Relaxed structures: Fm-3m LiBr(100) on R-3m RbLaO2(10-14)

2 cells of LiBr(100) on 1 of RbLaO2(10-14), with [011] along [1-210]; the film is strained by +1.1% and −3.3% in the plane and +0.9% along its normal. The learned potential PET-MAD placed the film on the substrate, for up to three pairs of terminations. DFT then relaxed up to 6 Å on each side of the interface, with the rest of the substrate held and the rest of the film rigid, and the same atoms of each slab alone.

The interface (14 Br, 7 La, 14 Li, 14 O and 7 Rb atoms), relaxed in r2SCAN+rVV10:
56
Lattice="3.7224 0 0 0 7.7844 0 0 0 50.4" pbc="T T F"
Rb 0.004 4.903 7.131
O 1.86 7.276 7.333
La 3.721 0.943 7.449
O 1.861 2.611 7.631
O 0.003 1.218 9.773
La 1.858 2.841 9.999
Rb 1.865 6.656 10.067
O 0 4.396 10.278
O 1.861 2.97 12.491
Rb 0 0.664 12.729
La 0 4.557 12.729
O 1.861 6.144 12.966
O 0 4.75 15.178
Rb 1.861 2.445 15.416
La 1.861 6.337 15.416
O 0 0.139 15.654
O 1.861 6.53 17.866
La 0 0.332 18.104
Rb 0 4.224 18.104
O 1.861 1.919 18.342
O 0.001 0.517 20.555
La 1.862 2.103 20.797
Rb 1.862 6.015 20.859
O 0.001 3.729 21.107
O 1.863 2.254 23.161
La 0.001 3.806 23.5
Rb 0.007 0.002 23.566
O 1.862 5.299 23.906
Li 1.862 5.544 25.778
Br 0 3.329 26.637
Br 3.72 7.285 26.751
Li 1.862 1.483 27.038
Li 3.72 7.165 29.545
Br 1.86 1.434 29.553
Li 3.721 3.455 29.578
Br 1.859 5.303 29.556
Li 1.86 1.416 32.293
Br 3.721 3.362 32.293
Li 1.86 5.308 32.293
Br 3.721 7.254 32.293
Br 1.86 1.416 35.038
Li 3.721 3.362 35.038
Br 1.86 5.308 35.038
Li 3.721 7.254 35.038
Li 1.86 1.416 37.783
Br 3.721 3.362 37.783
Li 1.86 5.308 37.783
Br 3.721 7.254 37.783
Br 1.863 1.412 40.481
Br 1.863 5.304 40.481
Li 0.01 3.368 40.567
Li 0.01 7.26 40.567
Li 1.862 1.417 43.051
Li 1.862 5.309 43.051
Br 0 3.358 43.294
Br 0 7.25 43.294

The strained slab of Fm-3m LiBr(100) alone (14 Br and 14 Li atoms), relaxed in r2SCAN+rVV10:
28
Lattice="3.7224 0 0 0 7.7844 0 0 0 30.24" pbc="T T F"
Br 3.721 3.343 6.865
Br 3.721 7.235 6.865
Li 1.859 1.4 7.108
Li 1.859 5.292 7.108
Li 3.719 3.348 9.591
Li 3.719 7.24 9.591
Br 1.858 1.399 9.677
Br 1.858 5.291 9.677
Li 1.857 1.401 12.375
Br 3.718 3.348 12.375
Li 1.857 5.294 12.375
Br 3.718 7.24 12.375
Br 1.857 1.401 15.12
Li 3.718 3.348 15.12
Br 1.857 5.294 15.12
Li 3.718 7.24 15.12
Li 1.857 1.401 17.864
Br 3.718 3.348 17.864
Li 1.857 5.294 17.864
Br 3.718 7.24 17.864
Br 1.86 1.398 20.563
Li 0.007 3.353 20.649
Br 1.86 5.29 20.563
Li 0.007 7.245 20.649
Li 1.859 1.403 23.133
Li 1.859 5.295 23.133
Br 3.72 3.343 23.375
Br 3.72 7.236 23.375
